Relaxed structures from a DFT study of the etch step (*N)2(*NH)SiF + HCl(g) + NH3(g) → (*N)2SiClF···*NH2 + NH3(g) (HCl adding across the Si-N back bond (to *NH), with NH3 as the proton's relay) on β-Si3N4(0001) with 6.0 NH2 and 6.0 NH per nm²

They can include metastable forms, forms that only their symmetry keeps from distorting, and reference structures, such as a clean host or a free molecule. Many lattices were held, and may come from another functional. Learned potentials proposed many of the starting structures, and made any amorphous part.

A slab (1 Cl, 1 F, 47 H, 69 N and 45 Si atoms), relaxed in r2SCAN+rVV10 with the first 60 atoms held:
163
Lattice="13.1581 0 0 -6.5791 11.3953 0 0 0 25" pbc="T T F"
H 10.907 0.976 6
H 6.859 1.361 6
H 1.971 1.461 6
H 4.328 4.775 6
H 0.28 5.159 6
H 8.55 5.26 6
H -2.251 8.573 6
H 6.859 8.958 6
H 1.971 9.058 6
H 4.546 1.866 6.36
H -0.657 2.727 6.36
H 9.269 3.005 6.359
H -2.033 5.664 6.36
H 5.922 6.525 6.36
H 2.689 6.803 6.359
H 4.546 9.463 6.36
H -0.657 10.323 6.36
H -3.89 10.602 6.359
N 8.772 0 7.197
Si 10.487 0.212 7.197
Si 7.731 1.379 7.197
Si 1.52 2.207 7.197
N -0.203 2.392 7.197
N 4.609 2.426 7.197
N 8.752 2.779 7.197
N 2.193 3.798 7.197
Si 3.908 4.011 7.197
Si 1.152 5.177 7.197
Si 8.099 6.006 7.197
N -1.97 6.225 7.197
N 6.376 6.191 7.197
N 2.173 6.577 7.197
N -4.386 7.597 7.197
Si -2.672 7.809 7.197
Si 7.731 8.975 7.197
Si 1.52 9.804 7.197
N -0.203 9.989 7.197
N 4.609 10.023 7.197
N -4.406 10.375 7.197
N 4.386 0 8.649
N 10.985 1.02 8.649
N 1.97 1.372 8.649
N 6.783 1.406 8.649
Si 5.059 1.591 8.649
Si -1.152 2.42 8.649
Si 9.251 3.586 8.649
N -2.193 3.799 8.649
N 4.406 4.818 8.649
N 0.203 5.205 8.649
N 8.549 5.171 8.649
Si -1.52 5.389 8.649
Si 5.427 6.218 8.649
Si 2.672 7.384 8.649
N 4.386 7.597 8.649
N -2.173 8.617 8.649
N 1.97 8.969 8.649
N 6.782 9.003 8.649
Si 5.059 9.188 8.649
Si -1.152 10.017 8.649
Si -3.908 11.183 8.649
N 8.773 0 10.131
Si 10.493 0.198 10.101
Si 7.738 1.39 10.103
Si 1.509 2.217 10.084
N -0.217 2.392 10.096
N 4.614 2.413 10.095
N 8.761 2.792 10.095
N 2.19 3.805 10.128
Si 3.915 4.002 10.105
Si 1.157 5.196 10.103
Si 8.085 6.007 10.101
N -1.963 6.211 10.093
N 6.36 6.186 10.093
N 2.178 6.595 10.097
N -4.385 7.597 10.127
Si -2.666 7.799 10.103
Si 7.737 8.985 10.103
Si 1.506 9.804 10.104
N -0.219 9.99 10.095
N 4.619 10.011 10.094
N -4.401 10.39 10.095
N 1.97 1.388 11.533
N 4.385 0 11.648
N 10.992 1.001 11.557
N 6.793 1.418 11.556
Si 5.073 1.586 11.554
Si -1.164 2.402 11.553
Si 9.245 3.603 11.557
N 4.41 4.798 11.558
N 0.211 5.221 11.562
N 8.538 5.177 11.553
Si -1.512 5.389 11.556
Si 5.416 6.203 11.557
Si 2.673 7.407 11.557
N 4.39 7.598 11.641
N -2.168 8.601 11.555
N 1.953 8.976 11.558
N 6.796 9.015 11.554
Si 5.079 9.184 11.556
Si -1.163 10.005 11.558
Si -3.912 11.193 11.557
N -2.188 3.794 11.657
Si 1.553 2.255 12.942
N -0.142 2.413 12.944
N 4.55 2.458 12.928
N 8.751 2.725 12.936
N -2.039 6.247 12.936
N 6.426 6.218 12.931
N 2.186 6.536 12.942
N -0.156 10.012 12.936
N 4.561 10.049 12.935
N -4.436 10.347 12.935
Si 10.469 0.221 13.016
Si 7.72 1.364 13.021
Si 3.911 4.041 13.045
Si 1.15 5.188 13.019
Si 8.117 6.017 13.014
Si -2.686 7.836 13.024
Si 7.718 8.971 13.026
Si 1.537 9.8 13.029
N 8.767 0.001 13.183
N 2.194 3.817 13.168
N -4.388 7.607 13.177
H 9.499 2.691 13.628
H -0.498 3.106 13.6
H -2.513 5.62 13.592
H 2.942 6.491 13.629
H 6.078 6.886 13.621
H 4.149 9.413 13.621
H -0.52 10.653 13.64
H 4.357 1.844 13.712
H -3.774 10.422 13.704
F 1.995 1.425 14.269
N 10.93 1.125 14.424
N 6.726 1.317 14.436
N 4.346 4.899 14.443
N 8.688 5.183 14.418
H -0.623 5.814 14.371
N -2.229 8.717 14.435
N 6.717 8.878 14.427
N 2.107 8.988 14.434
H 11.928 1.251 14.539
N 0.168 5.179 14.461
H 6.167 2.132 14.647
H 8.355 4.238 14.557
H 5.298 5.173 14.619
H 1.841 8.031 14.613
H -1.242 8.874 14.589
H 6.063 9.633 14.584
H 0.752 5.503 15.245
H 10.508 0.773 15.275
H 7.212 0.998 15.265
H 3.758 4.9 15.275
H 8.618 5.721 15.273
H -2.681 8.4 15.283
H 7.202 8.63 15.279
H 2.114 9.532 15.286
H 0.197 3.641 15.544
H 1.204 2.309 15.815
N 0.688 3.064 16.27
H 1.376 3.809 16.708
H 0.041 2.703 16.963
Cl 2.292 5.358 17.046

A slab (1 Cl, 1 F, 47 H, 69 N and 45 Si atoms), relaxed in r2SCAN+rVV10 with the first 60 atoms held:
163
Lattice="13.1581 0 0 -6.5791 11.3953 0 0 0 25" pbc="T T F"
H 10.907 0.976 6
H 6.859 1.361 6
H 1.971 1.461 6
H 4.328 4.775 6
H 0.28 5.159 6
H 8.55 5.26 6
H -2.251 8.573 6
H 6.859 8.958 6
H 1.971 9.058 6
H 4.546 1.866 6.36
H -0.657 2.727 6.36
H 9.269 3.005 6.359
H -2.033 5.664 6.36
H 5.922 6.525 6.36
H 2.689 6.803 6.359
H 4.546 9.463 6.36
H -0.657 10.323 6.36
H -3.89 10.602 6.359
N 8.772 0 7.197
Si 10.487 0.212 7.197
Si 7.731 1.379 7.197
Si 1.52 2.207 7.197
N -0.203 2.392 7.197
N 4.609 2.426 7.197
N 8.752 2.779 7.197
N 2.193 3.798 7.197
Si 3.908 4.011 7.197
Si 1.152 5.177 7.197
Si 8.099 6.006 7.197
N -1.97 6.225 7.197
N 6.376 6.191 7.197
N 2.173 6.577 7.197
N -4.386 7.597 7.197
Si -2.672 7.809 7.197
Si 7.731 8.975 7.197
Si 1.52 9.804 7.197
N -0.203 9.989 7.197
N 4.609 10.023 7.197
N -4.406 10.375 7.197
N 4.386 0 8.649
N 10.985 1.02 8.649
N 1.97 1.372 8.649
N 6.783 1.406 8.649
Si 5.059 1.591 8.649
Si -1.152 2.42 8.649
Si 9.251 3.586 8.649
N -2.193 3.799 8.649
N 4.406 4.818 8.649
N 0.203 5.205 8.649
N 8.549 5.171 8.649
Si -1.52 5.389 8.649
Si 5.427 6.218 8.649
Si 2.672 7.384 8.649
N 4.386 7.597 8.649
N -2.173 8.617 8.649
N 1.97 8.969 8.649
N 6.782 9.003 8.649
Si 5.059 9.188 8.649
Si -1.152 10.017 8.649
Si -3.908 11.183 8.649
N 8.776 0.002 10.127
Si 10.493 0.196 10.101
Si 7.729 1.385 10.113
Si 1.519 2.217 10.083
N -0.213 2.409 10.096
N 4.615 2.408 10.103
N 8.762 2.788 10.1
N 2.195 3.802 10.114
Si 3.921 3.998 10.104
Si 1.163 5.192 10.096
Si 8.084 6.011 10.101
N -1.96 6.218 10.089
N 6.36 6.188 10.092
N 2.176 6.595 10.099
N -4.384 7.598 10.123
Si -2.666 7.804 10.104
Si 7.737 8.983 10.102
Si 1.505 9.805 10.104
N -0.218 9.988 10.094
N 4.625 10.013 10.097
N -4.403 10.387 10.092
N 1.942 1.37 11.53
Si -1.205 2.431 11.502
Si -1.506 5.406 11.549
N 11.01 1.004 11.561
N 6.794 1.407 11.569
Si 5.072 1.582 11.579
Si 9.23 3.612 11.554
N -2.199 3.817 11.638
N 4.396 4.81 11.551
N 0.212 5.196 11.551
N 8.538 5.189 11.556
Si 5.411 6.205 11.553
Si 2.669 7.408 11.562
N 4.386 7.599 11.644
N -2.166 8.597 11.557
N 1.955 8.977 11.555
N 6.8 9.004 11.553
Si 5.085 9.181 11.56
Si -1.162 10.004 11.561
Si -3.911 11.182 11.556
N -2.198 11.388 11.639
N 4.519 2.444 12.934
N 8.746 2.73 12.925
N 6.417 6.22 12.93
N -2.011 6.259 12.936
N -0.153 10.009 12.938
N 4.587 10.05 12.944
N -4.442 10.338 12.934
Si 10.474 0.208 13.025
Si 1.597 2.227 12.959
N -0.189 2.446 12.993
Si 3.907 4.031 13.032
Si 1.153 5.186 13.006
Si 8.106 6.017 13.02
N 2.168 6.543 12.95
Si -2.678 7.839 13.035
Si 7.722 8.957 13.028
Si 1.542 9.811 13.022
N 8.78 0.008 13.144
Si 7.714 1.37 13.055
N 2.177 3.801 13.116
N -4.379 7.596 13.174
H -0.364 3.341 13.505
H -0.727 1.763 13.64
H -2.389 5.619 13.632
H 2.922 6.463 13.64
H 6.075 6.895 13.616
H 4.176 9.415 13.631
H -0.507 10.667 13.635
H -3.801 10.458 13.715
H 4.434 1.953 13.837
H 9.129 3.12 13.777
F 1.851 1.344 14.244
N 11.162 1.009 14.401
N 4.281 4.943 14.434
N 0.133 5.007 14.391
N -2.237 8.705 14.441
N 6.731 8.841 14.432
N 2.126 9.008 14.427
N 6.828 1.292 14.496
H 5.257 5.206 14.496
N 8.609 5.166 14.452
H -0.522 5.751 14.591
H 1.833 8.061 14.616
H -1.278 8.949 14.631
H 6.109 9.602 14.663
H 7.99 4.423 14.763
H 10.595 1.681 14.903
H 6.053 1.843 14.874
H 11.731 0.479 15.075
H 7.22 0.727 15.235
H 0.64 4.729 15.225
H 8.774 5.79 15.232
H 4.07 4.353 15.251
H 7.206 8.499 15.257
H -2.782 8.582 15.28
H 2.158 9.566 15.27
H -5.624 11.283 15.704
Cl 4.217 2.168 16.138
N 0.174 0.09 16.323
H 0.438 0.96 16.779
H 6.768 10.779 17.051

A slab (1 Cl, 1 F, 47 H, 69 N and 45 Si atoms), relaxed in r2SCAN+rVV10 with the first 60 atoms held:
163
Lattice="13.1581 0 0 -6.5791 11.3953 0 0 0 25" pbc="T T F"
H 10.907 0.976 6
H 6.859 1.361 6
H 1.971 1.461 6
H 4.328 4.775 6
H 0.28 5.159 6
H 8.55 5.26 6
H -2.251 8.573 6
H 6.859 8.958 6
H 1.971 9.058 6
H 4.546 1.866 6.36
H -0.657 2.727 6.36
H 9.269 3.005 6.359
H -2.033 5.664 6.36
H 5.922 6.525 6.36
H 2.689 6.803 6.359
H 4.546 9.463 6.36
H -0.657 10.323 6.36
H -3.89 10.602 6.359
N 8.772 0 7.197
Si 10.487 0.212 7.197
Si 7.731 1.379 7.197
Si 1.52 2.207 7.197
N -0.203 2.392 7.197
N 4.609 2.426 7.197
N 8.752 2.779 7.197
N 2.193 3.798 7.197
Si 3.908 4.011 7.197
Si 1.152 5.177 7.197
Si 8.099 6.006 7.197
N -1.97 6.225 7.197
N 6.376 6.191 7.197
N 2.173 6.577 7.197
N -4.386 7.597 7.197
Si -2.672 7.809 7.197
Si 7.731 8.975 7.197
Si 1.52 9.804 7.197
N -0.203 9.989 7.197
N 4.609 10.023 7.197
N -4.406 10.375 7.197
N 4.386 0 8.649
N 10.985 1.02 8.649
N 1.97 1.372 8.649
N 6.783 1.406 8.649
Si 5.059 1.591 8.649
Si -1.152 2.42 8.649
Si 9.251 3.586 8.649
N -2.193 3.799 8.649
N 4.406 4.818 8.649
N 0.203 5.205 8.649
N 8.549 5.171 8.649
Si -1.52 5.389 8.649
Si 5.427 6.218 8.649
Si 2.672 7.384 8.649
N 4.386 7.597 8.649
N -2.173 8.617 8.649
N 1.97 8.969 8.649
N 6.782 9.003 8.649
Si 5.059 9.188 8.649
Si -1.152 10.017 8.649
Si -3.908 11.183 8.649
N 8.776 0.001 10.127
Si 10.492 0.195 10.1
Si 7.73 1.385 10.113
Si 1.519 2.217 10.082
N -0.213 2.409 10.096
N 4.615 2.408 10.103
N 8.762 2.789 10.1
N 2.195 3.802 10.115
Si 3.921 3.998 10.104
Si 1.163 5.192 10.096
Si 8.084 6.011 10.101
N -1.96 6.218 10.089
N 6.36 6.187 10.093
N 2.176 6.595 10.099
N -4.384 7.597 10.123
Si -2.666 7.804 10.104
Si 7.737 8.982 10.102
Si 1.505 9.804 10.104
N -0.218 9.988 10.094
N 4.625 10.012 10.098
N -4.402 10.386 10.092
N 1.943 1.371 11.53
Si -1.206 2.431 11.502
Si -1.506 5.407 11.549
N 11.008 1.004 11.56
N 6.794 1.406 11.568
Si 5.072 1.581 11.578
Si 9.23 3.612 11.555
N -2.199 3.817 11.639
N 4.396 4.809 11.552
N 0.212 5.196 11.551
N 8.537 5.189 11.557
Si 5.41 6.204 11.553
Si 2.669 7.408 11.562
N 4.386 7.599 11.644
N -2.167 8.597 11.557
N 1.955 8.976 11.555
N 6.801 9.001 11.553
Si 5.086 9.181 11.56
Si -1.162 10.003 11.56
Si -3.91 11.182 11.555
N -2.197 11.388 11.638
N 4.52 2.443 12.934
N 8.746 2.729 12.925
N 6.416 6.221 12.931
N -2.011 6.261 12.935
N 2.168 6.541 12.95
N -0.154 10.008 12.938
N 4.591 10.051 12.943
N -4.445 10.341 12.932
Si 10.473 0.206 13.022
Si 1.595 2.226 12.958
N -0.19 2.444 12.993
Si 3.907 4.03 13.032
Si 1.154 5.185 13.006
Si 8.106 6.018 13.02
Si -2.679 7.84 13.035
Si 7.722 8.961 13.029
Si 1.541 9.81 13.022
N 8.779 0.006 13.143
Si 7.714 1.369 13.054
N 2.176 3.799 13.117
N -4.381 7.597 13.173
H -0.365 3.339 13.504
H -0.727 1.761 13.641
H -2.387 5.621 13.633
H 2.921 6.465 13.642
H 6.073 6.896 13.617
H 4.197 9.416 13.639
H -0.509 10.664 13.635
H -3.825 10.483 13.725
H 4.436 1.951 13.836
H 9.128 3.12 13.778
F 1.846 1.341 14.244
N 11.162 1.007 14.401
N 4.281 4.939 14.436
N 0.133 5.007 14.391
N -2.235 8.702 14.442
N 6.737 8.851 14.439
N 2.124 9.007 14.428
N 6.828 1.292 14.495
H 5.257 5.205 14.495
N 8.61 5.166 14.451
H -0.522 5.752 14.59
H 1.828 8.061 14.621
H -1.277 8.947 14.635
H 6.157 9.638 14.695
H 7.99 4.426 14.765
H 10.592 1.679 14.898
H 6.054 1.844 14.871
H 11.706 0.46 15.08
H 7.217 0.725 15.235
H 0.636 4.725 15.225
H 8.778 5.791 15.232
H 4.074 4.346 15.252
H 7.221 8.489 15.25
H -2.789 8.596 15.278
H 2.162 9.567 15.27
H 0.942 0.276 15.881
Cl 4.217 2.157 16.139
N 0.097 0.093 16.418
H 6.86 10.651 16.961
H 0.05 0.848 17.097

A slab (1 Cl, 1 F, 47 H, 69 N and 45 Si atoms), relaxed in r2SCAN+rVV10 with the first 60 atoms held:
163
Lattice="13.1581 0 0 -6.5791 11.3953 0 0 0 25" pbc="T T F"
H 10.907 0.976 6
H 6.859 1.361 6
H 1.971 1.461 6
H 4.328 4.775 6
H 0.28 5.159 6
H 8.55 5.26 6
H -2.251 8.573 6
H 6.859 8.958 6
H 1.971 9.058 6
H 4.546 1.866 6.36
H -0.657 2.727 6.36
H 9.269 3.005 6.359
H -2.033 5.664 6.36
H 5.922 6.525 6.36
H 2.689 6.803 6.359
H 4.546 9.463 6.36
H -0.657 10.323 6.36
H -3.89 10.602 6.359
N 8.772 0 7.197
Si 10.487 0.212 7.197
Si 7.731 1.379 7.197
Si 1.52 2.207 7.197
N -0.203 2.392 7.197
N 4.609 2.426 7.197
N 8.752 2.779 7.197
N 2.193 3.798 7.197
Si 3.908 4.011 7.197
Si 1.152 5.177 7.197
Si 8.099 6.006 7.197
N -1.97 6.225 7.197
N 6.376 6.191 7.197
N 2.173 6.577 7.197
N -4.386 7.597 7.197
Si -2.672 7.809 7.197
Si 7.731 8.975 7.197
Si 1.52 9.804 7.197
N -0.203 9.989 7.197
N 4.609 10.023 7.197
N -4.406 10.375 7.197
N 4.386 0 8.649
N 10.985 1.02 8.649
N 1.97 1.372 8.649
N 6.783 1.406 8.649
Si 5.059 1.591 8.649
Si -1.152 2.42 8.649
Si 9.251 3.586 8.649
N -2.193 3.799 8.649
N 4.406 4.818 8.649
N 0.203 5.205 8.649
N 8.549 5.171 8.649
Si -1.52 5.389 8.649
Si 5.427 6.218 8.649
Si 2.672 7.384 8.649
N 4.386 7.597 8.649
N -2.173 8.617 8.649
N 1.97 8.969 8.649
N 6.782 9.003 8.649
Si 5.059 9.188 8.649
Si -1.152 10.017 8.649
Si -3.908 11.183 8.649
Si 10.503 0.194 10.106
Si 7.741 1.376 10.096
Si 1.52 2.198 10.134
N -0.217 2.403 10.106
N 4.619 2.416 10.089
N 8.754 2.785 10.089
N 2.191 3.792 10.118
Si 3.909 3.998 10.098
Si 1.159 5.181 10.095
Si 8.074 6.012 10.1
N -1.968 6.22 10.08
N 6.349 6.181 10.102
N 2.177 6.587 10.092
N 8.769 7.597 10.128
Si -2.669 7.804 10.1
Si 7.739 8.99 10.103
Si 1.508 9.798 10.104
N -0.214 9.988 10.092
N 4.63 10.009 10.102
N -4.396 10.387 10.089
N 2.205 11.389 10.131
N 6.806 1.401 11.547
Si 5.087 1.585 11.541
Si -1.227 2.451 11.502
Si 9.211 3.614 11.538
N 0.198 5.196 11.541
Si -1.517 5.409 11.535
N 4.396 0.003 11.624
N 11.006 1.005 11.573
N 1.926 1.355 11.607
N 10.924 3.83 11.601
N 4.37 4.796 11.559
N 8.504 5.179 11.555
Si 5.397 6.186 11.566
Si 2.67 7.391 11.555
N -2.153 8.584 11.553
N 1.951 8.963 11.556
N 6.806 9.008 11.561
Si 5.089 9.176 11.565
Si -1.164 10 11.552
Si -3.902 11.183 11.557
N 4.386 7.593 11.651
N 4.602 2.461 12.912
N 8.738 2.723 12.915
N -2.025 6.249 12.925
N 2.18 6.488 12.923
N -0.158 10.005 12.935
N 4.575 10.044 12.944
N -4.3 10.225 12.89
Si 10.473 0.204 13.033
Si 7.719 1.354 13.017
N -0.308 2.601 13.024
Si 3.822 3.975 13.002
Si 1.156 5.131 12.989
Si 8.09 5.996 13.026
N 6.395 6.195 12.956
Si -2.69 7.827 13.022
Si 7.746 8.952 13.022
Si 1.535 9.796 13.018
N 2.106 3.7 13.108
Si 1.44 2.038 13.164
N 8.769 7.565 13.192
N 2.189 11.39 13.163
H -0.445 3.545 13.426
H -2.414 5.609 13.615
H 2.927 6.432 13.619
H 6.061 6.886 13.631
H 4.178 9.407 13.636
H -0.52 10.651 13.636
H 4.316 1.837 13.662
H -0.892 2.012 13.684
H 9.307 2.966 13.717
H -3.686 10.36 13.687
F 0.715 0.662 13.777
N 11.045 1.035 14.446
N 6.758 1.307 14.442
N 4.217 4.884 14.421
N 0.133 5.082 14.386
N 8.627 5.138 14.442
N -2.216 8.677 14.444
N 6.747 8.889 14.427
N 2.105 8.967 14.417
H 5.197 5.111 14.539
H 6.088 2.033 14.646
H -0.485 5.864 14.552
H 1.812 8.014 14.574
H -1.234 8.854 14.599
H 6.15 9.686 14.608
H 8.103 4.305 14.68
H 10.331 1.466 15.02
H 11.687 0.529 15.068
Cl 2.63 1.73 15.159
H 0.592 4.766 15.232
H 7.188 0.929 15.274
H 3.841 4.456 15.26
H 8.681 5.744 15.252
H -2.695 8.421 15.296
H 7.26 8.634 15.262
H 2.141 9.504 15.272
H 0.652 0.07 15.882
N 6.449 11.347 16.526
H 6.585 10.466 17.011
H -0.022 0.681 17.223

A slab (1 Cl, 1 F, 47 H, 69 N and 45 Si atoms), relaxed in r2SCAN+rVV10 with the first 60 atoms held:
163
Lattice="13.1581 0 0 -6.5791 11.3953 0 0 0 25" pbc="T T F"
H 10.907 0.976 6
H 6.859 1.361 6
H 1.971 1.461 6
H 4.328 4.775 6
H 0.28 5.159 6
H 8.55 5.26 6
H -2.251 8.573 6
H 6.859 8.958 6
H 1.971 9.058 6
H 4.546 1.866 6.36
H -0.657 2.727 6.36
H 9.269 3.005 6.359
H -2.033 5.664 6.36
H 5.922 6.525 6.36
H 2.689 6.803 6.359
H 4.546 9.463 6.36
H -0.657 10.323 6.36
H -3.89 10.602 6.359
N 8.772 0 7.197
Si 10.487 0.212 7.197
Si 7.731 1.379 7.197
Si 1.52 2.207 7.197
N -0.203 2.392 7.197
N 4.609 2.426 7.197
N 8.752 2.779 7.197
N 2.193 3.798 7.197
Si 3.908 4.011 7.197
Si 1.152 5.177 7.197
Si 8.099 6.006 7.197
N -1.97 6.225 7.197
N 6.376 6.191 7.197
N 2.173 6.577 7.197
N -4.386 7.597 7.197
Si -2.672 7.809 7.197
Si 7.731 8.975 7.197
Si 1.52 9.804 7.197
N -0.203 9.989 7.197
N 4.609 10.023 7.197
N -4.406 10.375 7.197
N 4.386 0 8.649
N 10.985 1.02 8.649
N 1.97 1.372 8.649
N 6.783 1.406 8.649
Si 5.059 1.591 8.649
Si -1.152 2.42 8.649
Si 9.251 3.586 8.649
N -2.193 3.799 8.649
N 4.406 4.818 8.649
N 0.203 5.205 8.649
N 8.549 5.171 8.649
Si -1.52 5.389 8.649
Si 5.427 6.218 8.649
Si 2.672 7.384 8.649
N 4.386 7.597 8.649
N -2.173 8.617 8.649
N 1.97 8.969 8.649
N 6.782 9.003 8.649
Si 5.059 9.188 8.649
Si -1.152 10.017 8.649
Si -3.908 11.183 8.649
N 8.775 0.001 10.127
Si 10.494 0.199 10.1
Si 7.74 1.389 10.1
Si 1.509 2.217 10.085
N -0.217 2.393 10.097
N 4.613 2.414 10.092
N 8.76 2.793 10.094
N 2.19 3.805 10.128
Si 3.914 4.003 10.106
Si 1.156 5.195 10.103
Si 8.082 6.007 10.101
N -1.963 6.21 10.092
N 6.358 6.187 10.095
N 2.178 6.595 10.101
N -4.386 7.596 10.128
Si -2.667 7.797 10.102
Si 7.737 8.986 10.103
Si 1.507 9.806 10.104
N -0.218 9.988 10.095
N 4.621 10.012 10.093
N -4.401 10.391 10.096
N 1.971 1.389 11.534
Si 5.075 1.579 11.545
N 10.993 1.002 11.556
N 6.794 1.413 11.551
Si -1.164 2.404 11.557
Si 9.241 3.603 11.556
N 4.404 4.801 11.561
N 0.21 5.218 11.563
N 8.532 5.178 11.555
Si -1.514 5.386 11.553
Si 5.412 6.204 11.559
Si 2.674 7.413 11.557
N 4.391 7.602 11.643
N -2.168 8.595 11.557
N 1.959 8.984 11.558
N 6.798 9.014 11.554
Si 5.082 9.187 11.556
Si -1.162 9.999 11.557
Si -3.912 11.194 11.557
N -2.193 11.39 11.644
N 10.967 3.793 11.656
Si 1.552 2.252 12.948
N -0.14 2.412 12.945
N 4.556 2.451 12.913
N 8.745 2.729 12.936
N -2.052 6.235 12.936
N 6.417 6.216 12.939
N 2.174 6.544 12.937
N -0.156 10.003 12.936
N 4.568 10.054 12.936
N -4.438 10.35 12.938
Si 10.472 0.225 13.016
Si 7.719 1.363 13.017
Si 3.914 4.027 13.045
Si 1.148 5.192 13.02
Si 8.109 6.018 13.015
Si -2.687 7.831 13.025
Si 7.718 8.973 13.027
Si 1.538 9.803 13.033
N 8.769 0.005 13.173
N 2.196 3.821 13.166
N -4.391 7.606 13.177
H 9.499 2.686 13.622
H -2.562 5.611 13.569
H 6.075 6.885 13.631
H 4.157 9.417 13.62
H -0.529 10.628 13.649
H 4.409 1.846 13.711
H -0.511 3.043 13.652
H 2.78 6.695 13.738
H -3.781 10.433 13.71
F 2.015 1.446 14.276
H -0.712 5.662 14.299
N 10.919 1.131 14.423
N 6.727 1.319 14.435
N 8.686 5.183 14.415
N -2.226 8.708 14.436
N 6.715 8.876 14.426
N 2.114 9.028 14.45
N 4.429 4.671 14.54
N 0.18 5.199 14.474
H 11.91 1.246 14.589
H 8.37 4.232 14.552
H 5.393 4.976 14.584
H -1.236 8.845 14.594
H 6.06 9.628 14.589
H 6.197 2.149 14.668
H 1.83 8.116 14.78
H 3.846 5.291 15.101
H 0.669 5.782 15.166
H 2.279 9.632 15.243
H 10.446 0.831 15.266
H 7.206 0.968 15.255
H 8.628 5.716 15.273
H -2.681 8.389 15.282
H 7.198 8.621 15.277
H 0.859 3.876 15.628
H 2.326 3.072 15.694
N 1.652 3.594 16.255
H 2.068 4.546 16.552
Cl 2.427 6.43 16.595
H 1.342 3.047 17.051

A slab (1 Cl, 1 F, 44 H, 68 N and 45 Si atoms), relaxed in r2SCAN+rVV10 with the first 60 atoms held:
159
Lattice="13.1581 0 0 -6.5791 11.3953 0 0 0 25" pbc="T T F"
H 10.907 0.976 6
H 6.859 1.361 6
H 1.971 1.461 6
H 4.328 4.775 6
H 0.28 5.159 6
H 8.55 5.26 6
H -2.251 8.573 6
H 6.859 8.958 6
H 1.971 9.058 6
H 4.546 1.866 6.36
H -0.657 2.727 6.36
H 9.269 3.005 6.359
H -2.033 5.664 6.36
H 5.922 6.525 6.36
H 2.689 6.803 6.359
H 4.546 9.463 6.36
H -0.657 10.323 6.36
H -3.89 10.602 6.359
N 8.772 0 7.197
Si 10.487 0.212 7.197
Si 7.731 1.379 7.197
Si 1.52 2.207 7.197
N -0.203 2.392 7.197
N 4.609 2.426 7.197
N 8.752 2.779 7.197
N 2.193 3.798 7.197
Si 3.908 4.011 7.197
Si 1.152 5.177 7.197
Si 8.099 6.006 7.197
N -1.97 6.225 7.197
N 6.376 6.191 7.197
N 2.173 6.577 7.197
N -4.386 7.597 7.197
Si -2.672 7.809 7.197
Si 7.731 8.975 7.197
Si 1.52 9.804 7.197
N -0.203 9.989 7.197
N 4.609 10.023 7.197
N -4.406 10.375 7.197
N 4.386 0 8.649
N 10.985 1.02 8.649
N 1.97 1.372 8.649
N 6.783 1.406 8.649
Si 5.059 1.591 8.649
Si -1.152 2.42 8.649
Si 9.251 3.586 8.649
N -2.193 3.799 8.649
N 4.406 4.818 8.649
N 0.203 5.205 8.649
N 8.549 5.171 8.649
Si -1.52 5.389 8.649
Si 5.427 6.218 8.649
Si 2.672 7.384 8.649
N 4.386 7.597 8.649
N -2.173 8.617 8.649
N 1.97 8.969 8.649
N 6.782 9.003 8.649
Si 5.059 9.188 8.649
Si -1.152 10.017 8.649
Si -3.908 11.183 8.649
Si 10.505 0.193 10.106
Si 7.741 1.378 10.097
Si 1.521 2.197 10.136
N -0.218 2.404 10.107
N 4.619 2.415 10.089
N 8.754 2.786 10.089
N 2.19 3.791 10.116
Si 3.908 3.997 10.098
Si 1.159 5.18 10.095
Si 8.073 6.011 10.101
N -1.968 6.221 10.079
N 6.348 6.179 10.102
N 2.175 6.587 10.09
N 8.769 7.596 10.129
Si -2.67 7.804 10.1
Si 7.74 8.989 10.103
Si 1.508 9.798 10.104
N -0.214 9.989 10.092
N 4.63 10.008 10.1
N -4.394 10.386 10.089
N 2.206 11.389 10.136
N 6.808 1.406 11.55
Si 5.087 1.585 11.543
Si -1.23 2.456 11.499
Si 9.208 3.617 11.539
N 0.197 5.199 11.54
Si -1.519 5.412 11.535
N 4.396 0.004 11.623
N 11.011 1.003 11.576
N 1.923 1.353 11.606
N 10.92 3.832 11.596
N 4.371 4.79 11.562
N 8.499 5.178 11.557
Si 5.398 6.18 11.568
Si 2.671 7.389 11.552
N 4.387 7.587 11.644
N -2.152 8.585 11.553
N 1.952 8.963 11.557
N 6.807 9.008 11.561
Si 5.091 9.167 11.557
Si -1.165 10.001 11.552
Si -3.902 11.184 11.557
N 4.6 2.457 12.916
N 8.748 2.72 12.918
N -2.028 6.25 12.924
N 2.185 6.486 12.921
N -0.157 10.012 12.933
N 4.561 10.027 12.933
N -4.298 10.228 12.891
Si 10.474 0.189 13.024
Si 7.722 1.356 13.018
N -0.318 2.63 13.026
Si 3.813 3.968 13.002
Si 1.16 5.129 12.987
Si 8.091 5.997 13.029
N 6.395 6.196 12.959
Si -2.691 7.829 13.024
Si 7.747 8.956 13.024
Si 1.534 9.796 13.019
N 2.099 3.692 13.108
Si 1.42 2.015 13.169
N 8.767 7.569 13.193
N 2.193 11.392 13.177
H -0.437 3.584 13.41
H -2.429 5.612 13.61
H 2.936 6.425 13.612
H 6.061 6.885 13.635
H 4.151 9.39 13.618
H -0.521 10.653 13.637
F 0.606 0.631 13.704
H 4.304 1.828 13.657
H -0.907 2.075 13.686
H 9.377 2.894 13.694
H -3.703 10.383 13.698
N 6.758 1.308 14.443
N 4.212 4.879 14.42
N 0.135 5.093 14.383
N 8.641 5.141 14.438
N -2.211 8.675 14.445
N 6.74 8.906 14.425
N 2.102 8.96 14.416
N 11.046 0.998 14.457
H 5.192 5.101 14.543
H -0.489 5.873 14.542
H 6.121 9.697 14.536
H 6.093 2.042 14.64
H 1.812 8.002 14.553
H -1.228 8.845 14.602
H 8.164 4.275 14.652
H 11.872 0.593 14.884
Cl 2.544 1.647 15.085
H 10.36 1.228 15.162
H 0.586 4.777 15.232
H 7.199 0.951 15.278
H 3.824 4.47 15.262
H 8.659 5.734 15.26
H -2.694 8.425 15.296
H 7.259 8.747 15.28
H 2.096 9.485 15.28
